Relaxed structures: Fm-3m Ag(111) on Pm-3m ScRh3(111)

4 cells of Ag(111) on 1 of ScRh3(111), with [01-1] along [10-1]; the film is strained by −4.7% and −4.7% in the plane and +3.9% along its normal. The learned potential PET-MAD placed the film on the substrate, for up to three pairs of terminations. DFT then relaxed up to 6 Å on each side of the interface, with the rest of the substrate held and the rest of the film rigid, and the same atoms of each slab alone.

The strained slab of Fm-3m Ag(111) alone (Ag20), relaxed in r2SCAN+rVV10:
20
Lattice="5.5025 0 0 -2.7513 4.7653 0 0 0 23.04" pbc="T T F"
Ag 1.373 0.787 6.617
Ag 4.124 0.787 6.617
Ag -0.002 3.17 6.617
Ag 2.749 3.17 6.617
Ag -0.003 1.582 9.084
Ag 2.749 1.582 9.084
Ag -1.378 3.965 9.084
Ag 1.373 3.965 9.084
Ag 1.372 2.378 11.52
Ag 4.123 2.378 11.52
Ag -0.004 4.761 11.52
Ag 2.747 4.761 11.52
Ag 1.377 0.789 13.956
Ag 4.128 0.789 13.956
Ag 0.001 3.172 13.956
Ag 2.752 3.172 13.956
Ag 0 1.584 16.423
Ag 2.751 1.584 16.423
Ag -1.375 3.967 16.423
Ag 1.376 3.967 16.423
